Relaxed point defects in SrAl2O4 (P63)

Each is one defect in a periodic cell, named by the atoms that it adds and removes. Nearby atoms may have rearranged, and its site needn't be the most stable one. Unless it was free, the lattice is the bulk crystal's, which may come from another functional.

F in place of one O atom (Al36FO71Sr18, charge -1), relaxed in HSE06:
126
Lattice="8.9048 0 -8.4006 -4.4524 7.7118 -8.4006 4.4524 7.7118 8.4006" pbc="T T T"
Sr 4.564 7.737 -12.474
F 5.943 10.246 -12.264
Al 7.53 2.58 -10.959
Al -1.546 7.549 -10.856
Al 7.362 13.014 -10.86
Al 2.864 5.309 -10.801
Al 7.368 7.534 -10.823
O 6.006 3.427 -10.716
O 2.894 8.621 -10.695
O 4.498 5.927 -10.602
O -0.063 8.437 -10.507
O 7.439 11.301 -10.505
O 5.982 8.498 -10.392
O 4.368 11.131 -10.382
Al 5.948 10.294 -10.31
O 7.346 5.952 -10.076
Al 5.861 5.024 -9.981
Al 1.503 7.897 -9.902
O 1.692 6.15 -9.803
Sr 8.695 10.277 -8.579
O 6.117 10.285 -8.462
Sr 4.456 7.805 -8.406
Sr 4.51 12.67 -8.375
Sr 8.885 0.071 -8.3
O 5.496 4.7 -8.302
O 1.566 8.509 -8.253
Sr -0.007 5.131 -8.246
Sr 8.885 5.062 -8.229
Al 5.992 10.227 -6.73
Al 5.824 5.062 -6.622
O -2.859 6.836 -6.566
O 6.047 6.809 -6.575
Al 1.549 7.863 -6.627
O 2.931 6.788 -6.508
O 8.972 6.964 -6.499
O 7.366 14.51 -6.511
O 1.601 4.161 -6.432
O 4.434 9.467 -6.431
O 2.822 11.906 -6.427
O 0.078 6.919 -6.344
O 8.858 1.777 -6.193
O 7.326 4.236 -6.179
O 6.042 11.91 -6.21
O -1.441 9.337 -6.036
O 7.343 9.323 -6.047
Al 7.451 7.568 -5.864
O 5.967 1.63 -5.79
Al 2.846 5.209 -5.762
Al -1.465 7.607 -5.845
O 4.444 4.5 -5.695
Al 3.077 10.316 -5.711
Al 7.336 12.98 -5.676
O 1.693 9.258 -5.574
O 8.923 12.25 -5.603
Al 7.426 2.586 -5.488
Sr 4.482 12.86 -4.411
Sr 8.968 5.032 -4.263
Sr -0.08 5.182 -4.331
O 7.467 7.089 -4.177
Sr 4.376 7.731 -4.19
O 2.33 5.532 -4.106
O -1.634 7.192 -4.144
Sr 8.834 10.215 -4.089
Sr -0.136 10.265 -4.063
O 3.663 10.606 -4.087
Sr 4.355 2.569 -4.038
O 6.862 13.405 -4.043
Al 7.426 2.633 -2.743
Al 7.362 7.547 -2.493
Al 3.105 10.335 -2.453
O 1.54 0.943 -2.382
Al 2.811 5.278 -2.438
O 11.741 8.562 -2.443
O 5.994 8.654 -2.418
O 4.44 5.931 -2.345
O 2.871 8.592 -2.345
O 0.048 13.723 -2.271
O 5.946 3.435 -2.171
O 1.601 11.202 -2.197
O 7.285 11.269 -2.17
O 2.787 3.55 -2.087
O -0.063 8.434 -2.117
O 8.837 8.432 -2.101
Al 1.476 2.49 -1.575
Al 5.755 5.07 -1.57
Al 10.41 7.823 -1.593
Al 6.028 10.19 -1.574
O -0.111 3.215 -1.538
O 7.188 6.083 -1.546
O 10.542 6.085 -1.537
Al 1.5 7.885 -1.523
O 4.433 10.906 -1.452
Al 1.337 12.804 -1.523
O 2.764 13.827 -1.454
O 1.66 6.141 -1.439
Sr 4.283 2.554 -0.07
Sr 8.932 10.218 -0.146
Sr 4.455 7.691 0.024
O 10.612 8.422 0.041
O 1.764 2.107 0.103
O 5.197 4.87 0.083
O 1.611 8.552 0.09
O 6.523 9.755 0.055
O 0.758 12.519 0.112
Al 5.775 5.09 1.718
Al 1.553 7.884 1.702
Al 10.431 7.855 1.691
Al 6.034 10.134 1.695
Al 1.301 12.813 1.742
Al 1.543 2.443 1.828
O 2.934 6.799 1.84
O 4.402 9.501 1.81
O 6.011 6.821 1.889
O 8.922 6.973 1.926
O 1.612 4.193 2.019
O 2.813 11.964 2.046
Al 2.886 5.238 2.628
Al 7.411 7.569 2.616
Al 3.086 10.319 2.616
O 4.468 4.488 2.715
O 7.202 9.304 2.698
O 1.677 9.285 2.759
Sr 4.447 7.712 4.204
O 3.709 10.553 4.237
O 2.45 5.629 4.28
O 7.391 6.999 4.282

Sn in place of one Al atom (Al35O72SnSr18, charge +1), loosely relaxed in r2SCAN:
126
Lattice="8.9048 0 -8.4006 -4.4524 7.7118 -8.4006 4.4524 7.7118 8.4006" pbc="T T T"
Sr 4.538 7.507 -12.719
Al 7.577 2.595 -10.85
Al 2.844 5.219 -10.876
Al 7.338 7.581 -10.879
O 2.852 8.329 -10.875
O 4.47 5.878 -10.761
Sn 3.161 10.252 -10.806
Al 7.334 12.991 -10.845
O 5.935 8.658 -10.741
O -0.056 8.405 -10.588
O 6.065 3.445 -10.543
O 7.368 11.252 -10.535
Al 5.807 5.085 -9.968
Al 1.443 7.729 -9.979
O 1.62 6.004 -9.888
O 7.212 6.127 -9.911
Al 6.16 10.169 -9.891
O 4.572 10.937 -9.654
Sr 4.515 7.629 -8.357
O 1.679 8.451 -8.401
O 5.243 4.911 -8.316
Sr 8.887 5.166 -8.279
O 6.637 9.717 -8.28
Sr -0.032 5.071 -8.245
Sr 4.473 12.987 -8.177
Al 5.77 5.114 -6.659
Al 1.574 7.876 -6.732
Al 6.053 10.145 -6.682
O 2.934 6.782 -6.563
O 4.422 9.499 -6.595
O 8.882 1.779 -6.549
O 6.012 6.847 -6.498
O -2.883 6.875 -6.52
O 7.394 14.512 -6.489
O 1.567 4.181 -6.367
O 7.286 4.256 -6.387
O 0.055 7.021 -6.449
O 8.931 7.036 -6.403
O 6.049 11.892 -6.443
O 2.856 11.989 -6.384
Al 7.571 2.631 -5.793
Al 2.865 5.219 -5.781
Al -1.468 7.618 -5.798
Al 7.393 7.621 -5.755
O 1.646 9.352 -5.79
Al 3.098 10.335 -5.817
Al 7.308 12.915 -5.77
O 4.448 4.463 -5.712
O -1.619 9.361 -5.739
O 8.927 12.249 -5.655
O 6.161 1.621 -5.587
O 7.198 9.352 -5.621
Sr 8.967 5.263 -4.479
Sr -0.001 5.142 -4.351
Sr 4.418 12.849 -4.335
O 8.291 2.937 -4.192
Sr 4.458 7.725 -4.197
O 3.645 10.526 -4.16
Sr 4.319 2.566 -4.074
O 2.403 5.596 -4.136
O -1.584 7.03 -4.141
O 7.335 7.005 -4.115
Sr 0.031 10.289 -4.061
O 6.813 13.248 -4.123
Sr 8.903 10.283 -4.029
Al 2.836 5.285 -2.474
Al 7.364 7.534 -2.453
Al 3.12 10.294 -2.506
Al 2.873 15.265 -2.476
O 1.519 0.95 -2.358
O 2.839 8.566 -2.41
O 4.444 5.972 -2.304
O 5.967 8.587 -2.3
O 11.8 8.574 -2.289
O 0.046 13.665 -2.31
O 2.86 3.549 -2.156
O 5.91 3.484 -2.192
O 1.632 11.186 -2.179
O 7.322 11.197 -2.168
O 8.859 8.413 -2.124
O -0.075 8.461 -2.148
Al 1.567 2.508 -1.569
Al 1.481 7.836 -1.595
Al 6.024 10.171 -1.566
Al 1.372 12.815 -1.559
O -0.015 3.252 -1.497
Al 5.756 5.14 -1.536
O 7.251 6.038 -1.525
O 1.593 6.093 -1.543
O 10.587 6.104 -1.466
Al 10.414 7.847 -1.515
O 4.431 10.896 -1.516
O 2.8 13.825 -1.485
Sr 8.88 10.295 -0.161
Sr 4.414 2.536 -0.086
Sr 0.094 10.28 -0.122
Sr 0.009 0.002 -0.009
Sr 4.415 7.765 0.011
O 2.032 2.089 0.067
O 5.232 4.836 0.093
O 1.662 8.412 0.053
O 10.489 8.447 0.14
O 6.484 9.823 0.089
O 0.817 12.601 0.094
Al 1.593 2.455 1.719
Al 5.787 5.123 1.725
Al 1.554 7.878 1.716
Al 6.013 10.155 1.735
Al 1.329 12.85 1.743
O 6.044 6.857 1.796
Al 10.474 7.896 1.803
O 2.931 6.807 1.901
O 4.387 9.51 1.866
O 1.609 4.201 2
O 8.967 7.027 2.107
O 2.831 11.985 2.051
Al 2.902 5.224 2.64
Al 7.383 7.586 2.642
Al 3.063 10.342 2.643
O 4.49 4.503 2.724
O 7.205 9.324 2.712
O 1.614 9.357 2.657
Sr 4.438 7.714 4.224
O 2.431 5.59 4.294
O 7.237 6.97 4.277
O 3.619 10.54 4.291

Sn in place of one Al atom (Al35O72SnSr18, charge -1), loosely relaxed in r2SCAN:
126
Lattice="8.9048 0 -8.4006 -4.4524 7.7118 -8.4006 4.4524 7.7118 8.4006" pbc="T T T"
Sr 4.151 7.832 -12.711
Al 2.883 5.272 -10.9
Al 7.38 7.594 -10.879
O 6.012 8.697 -10.91
Al 3.083 10.346 -10.926
Al 7.579 2.626 -10.777
Al -1.543 7.587 -10.836
O 4.481 5.969 -10.741
O 2.91 8.624 -10.641
O 7.364 11.275 -10.588
O 6.075 3.507 -10.508
O -0.054 8.479 -10.531
Al 6.039 10.224 -10.075
O 4.487 11.039 -10.13
O 1.649 6.117 -9.971
Al 1.49 7.865 -9.954
Al 5.805 5.158 -9.935
O 7.228 6.17 -9.873
Sr 4.486 2.631 -8.505
Sr 8.848 10.242 -8.484
Sr 4.395 7.71 -8.443
O 6.418 9.807 -8.412
O 5.233 5.03 -8.276
Sr 0.037 5.121 -8.256
O 1.571 8.434 -8.302
Sr 4.436 12.768 -8.285
Sr 8.938 5.228 -8.235
O 8.902 7.237 -6.674
Al 1.534 7.833 -6.666
O 4.334 9.523 -6.657
Al 5.983 10.108 -6.738
O 7.389 14.292 -6.678
Al 5.79 5.305 -6.626
O 2.911 6.751 -6.576
O 8.977 1.624 -6.455
O -2.866 6.767 -6.464
O 0.049 6.922 -6.427
O 5.86 7.057 -6.428
O 6.002 11.835 -6.415
O 2.751 11.935 -6.398
O 1.638 4.134 -6.339
Sn 7.178 2.628 -6.223
O 7.449 4.879 -6.241
Al 2.904 5.214 -5.751
Al -1.464 7.543 -5.756
Al 7.418 7.62 -5.826
O -1.565 9.292 -5.764
Al 3.051 10.316 -5.795
O 8.936 12.031 -5.76
Al 7.357 12.781 -5.815
O 4.519 4.537 -5.654
O 1.656 9.265 -5.657
O 7.222 9.378 -5.749
O 6.159 0.926 -5.206
Sr 4.484 12.842 -4.377
Sr 0.043 5.086 -4.347
Sr 8.887 5.064 -4.281
O 7.83 2.873 -4.228
O 7.545 7.115 -4.151
Sr 4.458 7.754 -4.245
O 3.722 10.528 -4.187
O 6.9 13.22 -4.177
O 2.405 5.64 -4.125
O -1.362 7.005 -4.103
Sr 4.531 2.518 -4.035
Sr -0.012 10.233 -4.041
Sr 8.894 10.195 -4.032
Al 2.891 5.32 -2.477
Al 7.417 7.583 -2.478
Al 3.16 10.324 -2.539
Al 11.786 5.306 -2.449
O 4.518 5.97 -2.373
O 2.88 8.601 -2.444
O 6.018 8.644 -2.376
O 1.531 0.967 -2.328
O 1.67 11.226 -2.284
O 0.049 13.681 -2.263
O 2.884 3.576 -2.188
O 7.342 11.255 -2.152
O 6.049 3.469 -2.077
O 8.884 8.477 -2.081
O 11.807 8.61 -2.127
O -0.042 8.482 -2.045
Al 1.596 2.545 -1.562
Al 5.811 5.133 -1.56
Al 1.553 7.906 -1.558
Al 6.056 10.2 -1.579
Al 1.397 12.803 -1.565
O 0.025 3.317 -1.501
O 7.268 6.103 -1.546
O 10.573 6.096 -1.463
O 1.727 6.166 -1.468
O 4.467 10.945 -1.547
Al 10.39 7.837 -1.433
O 2.787 13.867 -1.429
Sr 4.463 2.606 -0.109
Sr 4.457 7.711 0.025
O 1.819 8.592 0.047
Sr 0.064 15.34 0.03
O 2.066 2.178 0.082
O 5.214 4.982 0.083
O 6.486 9.816 0.075
O 0.884 12.508 0.083
O 10.34 8.332 0.243
Al 1.591 7.924 1.657
Al 6.089 10.111 1.75
Al 1.623 2.416 1.759
Al 5.725 5.138 1.751
O 2.876 6.74 1.8
Al 10.391 7.586 1.825
Al 1.362 12.75 1.751
O 8.85 6.752 2.019
O 5.952 6.864 1.957
O 4.473 9.455 1.958
O 1.565 4.143 2.118
O 2.888 11.917 2.063
O 4.422 4.451 2.698
Al 2.848 5.22 2.658
Al 7.406 7.533 2.663
O 7.355 9.289 2.651
Al 3.125 10.294 2.691
O 1.713 9.274 2.76
O 2.436 5.684 4.299
O 7.332 6.988 4.327
Sr 4.408 7.751 4.277
O 3.64 10.489 4.354

Sn in place of one Al atom (Al35O72SnSr18, atomic moments summing to 0.7 μB), loosely relaxed in r2SCAN:
126
Lattice="8.9048 0 -8.4006 -4.4524 7.7118 -8.4006 4.4524 7.7118 8.4006" pbc="T T T"
Sr 4.36 7.725 -12.641
Al 2.873 5.277 -10.9
Al 7.367 7.574 -10.894
Al 3.095 10.326 -10.926
Al 7.592 2.613 -10.806
O 4.492 5.945 -10.773
Al -1.544 7.568 -10.838
O 5.99 8.668 -10.845
O 2.899 8.594 -10.721
O 7.332 11.27 -10.601
O 6.085 3.494 -10.541
O -0.05 8.455 -10.531
Al 5.819 5.142 -9.965
Al 1.504 7.849 -9.968
Al 6.027 10.22 -10.046
O 4.454 10.987 -10.037
O 1.661 6.105 -9.937
O 7.242 6.155 -9.872
Sr 4.407 7.753 -8.443
O 6.446 9.822 -8.388
O 5.216 4.982 -8.323
Sr 8.968 5.235 -8.261
O 1.627 8.427 -8.315
Sr 4.426 12.771 -8.274
Sr 0.023 5.133 -8.249
Al 5.742 5.276 -6.684
Al 1.564 7.834 -6.67
Al 6.014 10.134 -6.718
O 2.943 6.752 -6.564
O 4.378 9.518 -6.601
O 7.363 14.38 -6.641
O 9 1.603 -6.474
O -2.851 6.8 -6.527
O 5.92 7.007 -6.499
O 1.612 4.145 -6.357
O 0.071 6.942 -6.392
O 8.931 7.064 -6.424
O 2.777 11.942 -6.366
O 6.017 11.862 -6.397
O 7.371 4.676 -6.335
Sn 7.3 2.614 -6.096
Al 2.9 5.197 -5.773
Al -1.464 7.547 -5.767
Al 7.396 7.63 -5.785
O 7.261 9.378 -5.75
Al 3.069 10.314 -5.774
Al 7.338 12.854 -5.796
O 4.507 4.474 -5.714
O -1.573 9.295 -5.719
O 1.666 9.273 -5.673
O 8.93 12.134 -5.711
O 6.046 1.154 -5.344
Sr 0.04 5.104 -4.358
Sr 4.462 12.833 -4.377
Sr 8.893 5.165 -4.319
O 7.984 2.888 -4.2
Sr 4.463 7.737 -4.207
O 6.868 13.294 -4.161
O 2.432 5.596 -4.134
O -1.512 6.956 -4.122
O 7.342 7.058 -4.13
Sr 0.011 10.267 -4.051
O 3.686 10.52 -4.145
Sr 4.391 2.544 -4.001
Sr 8.912 10.254 -4.041
Al 2.884 5.298 -2.475
Al 11.775 5.304 -2.456
Al 7.369 7.576 -2.463
Al 3.148 10.316 -2.492
O 2.9 8.587 -2.352
O 1.532 0.949 -2.316
O 4.505 5.953 -2.347
O 5.98 8.644 -2.337
O 0.047 13.661 -2.295
O 6.049 3.461 -2.151
O 2.868 3.561 -2.166
O 11.804 8.596 -2.194
O 1.641 11.188 -2.216
O 7.324 11.252 -2.178
O 8.87 8.448 -2.138
O -0.044 8.461 -2.15
Al 5.819 5.11 -1.569
Al 1.515 7.878 -1.568
Al 6.033 10.212 -1.573
Al 1.384 12.798 -1.562
Al 1.59 2.519 -1.54
O 0.009 3.273 -1.46
O 1.685 6.137 -1.513
O 7.265 6.097 -1.526
Al 10.391 7.85 -1.474
O 4.452 10.961 -1.518
O 10.583 6.108 -1.447
O 2.786 13.84 -1.447
Sr -0.048 10.277 -0.161
Sr 8.886 10.348 -0.17
Sr 4.486 2.576 -0.127
Sr 4.444 7.698 0.011
Sr 0.059 15.319 -0.009
O 2.093 2.154 0.093
O 5.252 4.918 0.079
O 1.627 8.491 0.075
O 6.493 9.828 0.073
O 0.832 12.549 0.085
O 10.38 8.427 0.191
Al 5.737 5.12 1.748
Al 1.553 7.884 1.717
Al 6.054 10.12 1.737
Al 1.35 12.782 1.743
Al 1.651 2.414 1.759
O 2.882 6.74 1.8
Al 10.372 7.669 1.769
O 5.952 6.851 1.932
O 4.434 9.463 1.903
O 8.857 6.817 2.003
O 1.553 4.141 2.105
O 2.862 11.928 2.056
O 4.42 4.452 2.692
Al 2.846 5.216 2.651
Al 7.384 7.544 2.653
O 7.279 9.294 2.68
Al 3.111 10.302 2.676
O 1.697 9.28 2.761
O 2.415 5.679 4.293
O 7.328 6.988 4.315
Sr 4.427 7.742 4.252
O 3.668 10.502 4.331

Sn in place of one Al atom (Al35O72SnSr18, charge +1), relaxed in HSE06:
126
Lattice="8.9048 0 -8.4006 -4.4524 7.7118 -8.4006 4.4524 7.7118 8.4006" pbc="T T T"
Sr 4.547 7.539 -12.562
Al 2.847 5.245 -10.881
Al 7.376 7.548 -10.872
Al 7.324 12.996 -10.856
Al 7.602 2.6 -10.821
O 4.484 5.879 -10.768
Al -1.535 7.554 -10.838
O 2.87 8.562 -10.837
O 5.983 8.615 -10.754
Al 3.119 10.293 -10.845
O 7.286 11.253 -10.597
O 6.085 3.456 -10.54
O -0.041 8.441 -10.542
Al 5.819 5.097 -9.957
Al 1.517 7.828 -9.995
Al 6.032 10.182 -9.977
O 1.664 6.09 -9.908
O 7.241 6.112 -9.875
O 4.418 10.852 -9.828
Sr 4.429 7.789 -8.397
O 5.183 4.897 -8.336
Sr 0.016 5.133 -8.256
O 1.682 8.434 -8.349
O 6.52 9.8 -8.339
Sr 4.409 12.804 -8.269
Al 5.696 5.22 -6.715
Al 1.572 7.854 -6.694
Al 6.046 10.168 -6.696
O 8.979 1.669 -6.586
O 5.992 6.927 -6.566
O 4.42 9.527 -6.551
O 7.278 4.424 -6.477
O -2.864 6.834 -6.533
O 2.946 6.771 -6.544
O 7.35 14.502 -6.549
O 1.605 4.162 -6.374
O 0.062 6.987 -6.403
O 8.936 7.02 -6.364
O 6.042 11.908 -6.425
O 2.806 11.958 -6.366
Sn 7.5 2.622 -5.823
Al 2.885 5.209 -5.768
Al -1.474 7.565 -5.765
Al 7.39 7.638 -5.79
Al 3.08 10.325 -5.769
Al 7.32 12.926 -5.779
O 4.49 4.488 -5.685
O -1.636 9.301 -5.655
O 1.665 9.301 -5.713
O 7.258 9.378 -5.712
O 8.926 12.241 -5.663
O 5.952 1.493 -5.618
Sr 0.023 5.125 -4.399
Sr 4.446 12.835 -4.4
Sr 8.956 5.305 -4.277
Sr 4.453 7.734 -4.173
O 8.195 2.973 -4.053
O 2.403 5.58 -4.128
O -1.584 6.952 -4.119
O 7.278 7.048 -4.147
Sr 0.02 10.279 -4.064
Sr 8.915 10.295 -4.058
O 3.643 10.545 -4.125
O 6.836 13.285 -4.134
Sr 4.3 2.571 -3.99
Al 2.871 5.288 -2.474
Al 7.352 7.573 -2.482
Al 3.128 10.318 -2.473
O 4.498 5.928 -2.356
O 1.544 0.934 -2.301
O 2.894 8.587 -2.333
O 5.962 8.623 -2.311
O 11.811 8.575 -2.282
O 0.041 13.647 -2.293
O 6.061 3.449 -2.211
O 2.852 3.553 -2.166
O -0.037 8.437 -2.187
O 8.867 8.428 -2.181
O 1.617 11.178 -2.181
O 7.302 11.221 -2.173
Al 5.835 5.097 -1.609
O 7.296 6.063 -1.592
Al 1.51 7.863 -1.568
Al 6.005 10.195 -1.558
Al 1.596 2.501 -1.52
O 1.683 6.126 -1.505
O 10.571 6.11 -1.478
Al 10.406 7.856 -1.536
O 4.433 10.948 -1.494
Al 1.377 12.798 -1.548
O -0.003 3.21 -1.41
O 2.78 13.833 -1.444
Sr 4.527 2.576 -0.174
Sr -0.012 10.286 -0.198
Sr 8.845 10.306 -0.236
O 5.315 4.893 0.049
Sr 4.439 7.706 0.036
Sr 0.037 15.303 -0.038
O 2.157 2.154 0.101
Sr 0.069 5.231 0.116
O 1.575 8.457 0.082
O 10.472 8.493 0.111
O 6.481 9.807 0.085
O 0.795 12.581 0.096
Al 1.684 2.44 1.742
Al 5.751 5.104 1.727
Al 10.374 7.785 1.699
Al 1.539 7.881 1.732
Al 6.031 10.135 1.738
Al 1.341 12.811 1.741
O 2.876 6.747 1.81
O 5.957 6.834 1.925
O 4.412 9.48 1.898
O 8.876 6.937 1.982
O 2.842 11.945 2.045
O 1.523 4.155 2.101
O 4.412 4.43 2.638
Al 2.849 5.211 2.634
Al 7.366 7.561 2.655
O 7.215 9.302 2.721
Al 3.095 10.319 2.675
O 1.68 9.297 2.751
O 2.445 5.653 4.286
O 7.343 6.986 4.311
Sr 4.445 7.734 4.25
O 3.665 10.551 4.323

Sn in place of one Al atom (Al35O72SnSr18, atomic moments summing to 0.7 μB), relaxed in HSE06:
126
Lattice="8.9048 0 -8.4006 -4.4524 7.7118 -8.4006 4.4524 7.7118 8.4006" pbc="T T T"
Sr 4.357 7.725 -12.616
Al 2.868 5.27 -10.899
Al 7.372 7.573 -10.892
Al 3.093 10.332 -10.925
Al 7.591 2.62 -10.804
O 4.486 5.937 -10.771
Al -1.537 7.565 -10.837
O 5.995 8.665 -10.845
O 2.894 8.601 -10.724
O 7.328 11.267 -10.604
O 6.086 3.498 -10.536
O -0.048 8.455 -10.528
Al 5.817 5.145 -9.96
Al 1.507 7.85 -9.965
Al 6.027 10.215 -10.044
O 4.453 10.978 -10.03
O 1.669 6.109 -9.931
O 7.233 6.164 -9.862
Sr 4.406 7.751 -8.414
O 6.452 9.826 -8.386
O 5.215 4.97 -8.319
Sr 0.025 5.131 -8.261
Sr 8.963 5.236 -8.273
O 1.624 8.434 -8.314
Sr 4.427 12.781 -8.284
Al 5.745 5.266 -6.683
Al 1.557 7.834 -6.672
Al 6.021 10.138 -6.717
O 2.934 6.752 -6.559
O 4.386 9.521 -6.593
O 7.358 14.393 -6.633
O 8.997 1.614 -6.468
O -2.855 6.794 -6.52
O 5.922 6.996 -6.49
O 1.624 4.142 -6.369
O 7.374 4.655 -6.359
O 0.063 6.94 -6.406
O 8.929 7.07 -6.441
O 2.772 11.934 -6.384
O 6.026 11.867 -6.41
Sn 7.31 2.611 -6.074
Al 2.904 5.195 -5.772
Al -1.466 7.542 -5.763
Al 7.399 7.628 -5.784
Al 3.068 10.312 -5.775
Al 7.341 12.86 -5.798
O 4.512 4.481 -5.7
O -1.58 9.287 -5.715
O 1.671 9.266 -5.668
O 7.256 9.373 -5.743
O 8.931 12.141 -5.707
O 6.045 1.179 -5.353
Sr 0.04 5.103 -4.397
Sr 8.894 5.165 -4.358
Sr 4.465 12.83 -4.412
O 7.983 2.898 -4.196
Sr 4.461 7.738 -4.187
O 6.864 13.28 -4.161
O 2.421 5.58 -4.134
O -1.497 6.951 -4.117
O 7.359 7.054 -4.131
Sr 0.012 10.267 -4.059
O 3.678 10.537 -4.146
Sr 4.389 2.541 -4.004
Sr 8.914 10.255 -4.048
Al 2.876 5.292 -2.475
Al 11.768 5.3 -2.458
Al 7.376 7.573 -2.466
Al 3.145 10.325 -2.494
O 2.895 8.597 -2.356
O 1.541 0.948 -2.324
O 4.495 5.949 -2.347
O 5.989 8.641 -2.342
O 0.039 13.659 -2.298
O 6.046 3.466 -2.152
O 2.864 3.556 -2.167
O -0.042 8.463 -2.151
O 11.804 8.602 -2.194
O 1.639 11.198 -2.222
O 7.324 11.248 -2.175
O 8.874 8.448 -2.138
Al 5.811 5.112 -1.568
Al 1.517 7.883 -1.567
Al 6.033 10.205 -1.572
Al 1.379 12.803 -1.561
Al 1.59 2.513 -1.537
O 1.691 6.144 -1.508
O 7.252 6.103 -1.52
Al 10.395 7.853 -1.472
O 4.452 10.95 -1.512
O 0.009 3.261 -1.448
O 10.59 6.113 -1.444
O 2.776 13.849 -1.435
Sr 4.483 2.58 -0.154
Sr -0.044 10.28 -0.191
Sr 8.89 10.345 -0.188
Sr 4.444 7.698 0.039
Sr 0.055 15.314 0.015
O 2.099 2.143 0.092
O 5.241 4.917 0.079
O 1.631 8.5 0.075
O 6.499 9.818 0.072
O 0.825 12.55 0.085
O 10.38 8.438 0.192
Al 5.733 5.112 1.746
Al 1.551 7.891 1.715
Al 6.062 10.119 1.734
Al 1.351 12.776 1.74
Al 1.656 2.413 1.755
O 2.877 6.745 1.806
Al 10.37 7.686 1.77
O 5.952 6.841 1.943
O 4.443 9.467 1.911
O 8.859 6.828 2
O 2.863 11.922 2.042
O 1.559 4.14 2.091
O 4.418 4.458 2.698
Al 2.844 5.217 2.651
Al 7.383 7.54 2.66
O 7.274 9.287 2.688
Al 3.114 10.302 2.677
O 1.703 9.279 2.765
O 2.405 5.667 4.292
O 7.348 6.981 4.32
Sr 4.425 7.744 4.275
O 3.66 10.519 4.333

Sn in place of one Al atom (Al35O72SnSr18, charge -1), loosely relaxed in HSE06:
126
Lattice="8.9048 0 -8.4006 -4.4524 7.7118 -8.4006 4.4524 7.7118 8.4006" pbc="T T T"
Sr 4.139 7.835 -12.694
Al 2.88 5.268 -10.897
Al 7.382 7.593 -10.883
O 6.013 8.694 -10.908
Al 3.079 10.355 -10.928
Al 7.58 2.635 -10.774
Al -1.537 7.584 -10.834
O 4.476 5.965 -10.74
O 2.905 8.634 -10.647
O 7.359 11.273 -10.591
O 6.077 3.512 -10.497
O -0.052 8.48 -10.528
Al 6.037 10.222 -10.073
O 4.485 11.035 -10.126
O 1.655 6.124 -9.967
Al 1.494 7.868 -9.952
Al 5.802 5.163 -9.931
O 7.219 6.181 -9.866
Sr 4.489 2.628 -8.511
Sr 4.394 7.709 -8.413
O 6.421 9.818 -8.408
O 5.229 5.019 -8.273
Sr 0.036 5.121 -8.267
O 1.577 8.443 -8.301
Sr 4.437 12.777 -8.296
Sr 8.934 5.248 -8.245
O 8.9 7.248 -6.683
Al 1.53 7.834 -6.667
Al 5.989 10.114 -6.733
O 7.385 14.297 -6.674
Al 5.791 5.295 -6.626
O 2.904 6.752 -6.569
O 4.344 9.524 -6.643
O -2.865 6.758 -6.464
O 8.972 1.632 -6.443
O 1.654 4.128 -6.356
O 0.044 6.922 -6.442
O 5.861 7.048 -6.415
O 6.011 11.842 -6.425
O 2.749 11.929 -6.415
O 7.452 4.866 -6.274
Sn 7.169 2.626 -6.209
Al 2.909 5.211 -5.751
Al -1.465 7.539 -5.756
Al 7.419 7.618 -5.824
O -1.569 9.286 -5.761
Al 3.051 10.318 -5.795
O 8.941 12.032 -5.758
Al 7.364 12.784 -5.816
O 1.662 9.261 -5.654
O 7.218 9.374 -5.742
O 4.523 4.54 -5.643
O 6.159 0.94 -5.207
Sr 0.043 5.084 -4.386
Sr 4.491 12.835 -4.407
Sr 8.882 5.061 -4.316
O 7.815 2.882 -4.231
O 7.561 7.108 -4.153
Sr 4.453 7.753 -4.228
O 3.714 10.546 -4.185
O 6.905 13.214 -4.177
O 2.392 5.623 -4.126
O -1.352 6.999 -4.105
Sr 4.531 2.51 -4.039
Sr -0.006 10.24 -4.048
Sr 8.895 10.196 -4.039
Al 2.881 5.311 -2.478
Al 11.78 5.302 -2.451
Al 7.424 7.582 -2.483
Al 3.159 10.333 -2.537
O 4.506 5.966 -2.374
O 2.876 8.61 -2.448
O 6.025 8.642 -2.386
O 1.54 0.967 -2.335
O 1.668 11.233 -2.286
O 0.043 13.68 -2.266
O 2.881 3.57 -2.186
O 6.046 3.476 -2.079
O -0.042 8.482 -2.05
O 8.888 8.479 -2.08
O 11.807 8.619 -2.121
O 7.342 11.253 -2.146
Al 1.595 2.539 -1.558
Al 5.802 5.138 -1.56
Al 1.554 7.91 -1.561
Al 6.059 10.191 -1.577
Al 1.393 12.806 -1.565
O 0.025 3.31 -1.487
O 7.255 6.11 -1.542
O 10.582 6.102 -1.458
O 1.73 6.171 -1.469
O 4.47 10.932 -1.537
Al 10.395 7.839 -1.429
O 2.778 13.874 -1.419
Sr 4.461 2.609 -0.14
Sr -0.05 10.244 -0.116
O 1.819 8.591 0.045
O 2.069 2.167 0.082
O 5.207 4.981 0.084
Sr 4.452 7.709 0.055
O 6.493 9.799 0.075
O 0.881 12.505 0.081
Sr 0.063 15.33 0.052
O 10.335 8.34 0.245
Al 1.587 7.93 1.658
Al 6.099 10.105 1.747
Al 1.366 12.741 1.745
Al 1.625 2.412 1.757
Al 5.723 5.13 1.75
O 2.868 6.745 1.808
Al 10.393 7.601 1.828
O 8.854 6.759 2.017
O 5.954 6.855 1.968
O 4.483 9.453 1.968
O 1.568 4.14 2.108
O 2.893 11.909 2.05
O 4.419 4.459 2.704
Al 2.844 5.22 2.659
Al 7.407 7.528 2.67
O 7.356 9.281 2.655
Al 3.129 10.291 2.691
O 1.718 9.274 2.766
O 2.425 5.674 4.3
O 7.352 6.98 4.332
Sr 4.407 7.753 4.302
O 3.633 10.502 4.356
